Relaxed crystal structures

MnCo4 (R-3m), relaxed in r2SCAN:
{"group": "R-3m", "cell": {"a": 4.013, "c": 12.265}, "sites": [["Mn", "3a", 0, 0, 0], ["Co", "6c", 0, 0, 0.2014], ["Co", "6c", 0, 0, 0.4026]]}

MnCo4 (I4/mmm), relaxed in r2SCAN:
{"group": "I4/mmm", "cell": {"a": 2.832, "c": 14.294}, "sites": [["Mn", "2a", 0, 0, 0], ["Co", "4e", 0, 0, 0.3939], ["Co", "4e", 0, 0, 0.2007]]}

Co3B (Cmcm), relaxed in r2SCAN:
{"group": "Cmcm", "cell": {"a": 2.686, "b": 8.27, "c": 6.615}, "sites": [["Co", "4c", 0, 0.4288, 0.25], ["Co", "8f", 0, 0.1361, 0.0601], ["B", "4c", 0, 0.7404, 0.25]]}

MnCo3 (Cmmm), relaxed in r2SCAN:
{"group": "Cmmm", "cell": {"a": 5.716, "b": 11.37, "c": 2.845}, "sites": [["Mn", "4i", 0, 0.1225, 0], ["Co", "4i", 0, 0.372, 0], ["Co", "4h", 0.2657, 0, 0.5], ["Co", "4f", 0.25, 0.25, 0.5]]}

MnCo3 (R-3m), relaxed in r2SCAN:
{"group": "R-3m", "cell": {"a": 8.008, "c": 2.497}, "sites": [["Mn", "3a", 0, 0, 0], ["Co", "9e", 0.5, 0, 0]]}
